Relaxed surfaces of Li2Si4O9 (Ccc2)

Miller indices refer to the conventional cell with roughly a = 6.0 Å, b = 25.4 Å, c = 4.9 Å. A slab's termination, or an adsorbate's site, needn't be the most stable one. Unless it was free, the lattice is the bulk crystal's, which may come from another functional.

A (010) slab (8 Li, 36 O and 16 Si atoms), relaxed in r2SCAN+rVV10 with the first 32 atoms held:
60
Lattice="4.8398 0 0 0 6.0861 0 0 0 36.9972" pbc="T T F"
O 2.294 1.522 12.343
O 4.714 4.565 12.343
Si 2.607 0.875 13.778
Si 0.187 5.211 13.778
O 4.17 0.494 13.932
O 1.751 5.592 13.932
O 2.199 1.926 14.925
O 4.619 4.16 14.925
Si 2.375 2.174 16.518
Si 4.795 3.912 16.518
O 3.962 2.516 16.824
O 1.542 3.571 16.824
O 1.893 0.977 17.433
O 4.313 5.109 17.433
Li 4.803 0.878 17.656
Li 2.383 5.208 17.656
Li 2.383 0.878 19.341
Li 4.803 5.208 19.341
O 4.313 0.977 19.564
O 1.893 5.109 19.564
O 1.542 2.516 20.173
O 3.962 3.571 20.173
Si 4.795 2.174 20.479
Si 2.375 3.912 20.479
O 4.619 1.926 22.072
O 2.199 4.16 22.072
O 1.751 0.494 23.065
O 4.17 5.592 23.065
Si 0.187 0.875 23.219
Si 2.607 5.211 23.219
O 4.714 1.522 24.654
O 2.294 4.565 24.654
Li 4.792 2.261 7.239
Li 2.372 3.825 7.239
O 1.79 2.089 7.349
O 4.21 3.997 7.349
O 3.908 0.539 7.825
O 1.488 5.547 7.825
Si 2.32 0.857 8.172
Si 4.739 5.229 8.172
O 2.198 1.051 9.783
O 4.618 5.035 9.783
O 4.127 2.58 10.716
O 1.707 3.507 10.716
Si 2.578 2.15 10.894
Si 0.159 3.936 10.894
Si 0.159 2.15 26.103
Si 2.578 3.936 26.103
O 1.707 2.58 26.281
O 4.127 3.507 26.281
O 4.618 1.051 27.215
O 2.198 5.035 27.215
Si 4.739 0.857 28.825
Si 2.32 5.229 28.825
O 1.488 0.539 29.172
O 3.908 5.547 29.172
O 4.21 2.089 29.648
O 1.79 3.997 29.648
Li 2.372 2.261 29.759
Li 4.792 3.825 29.759
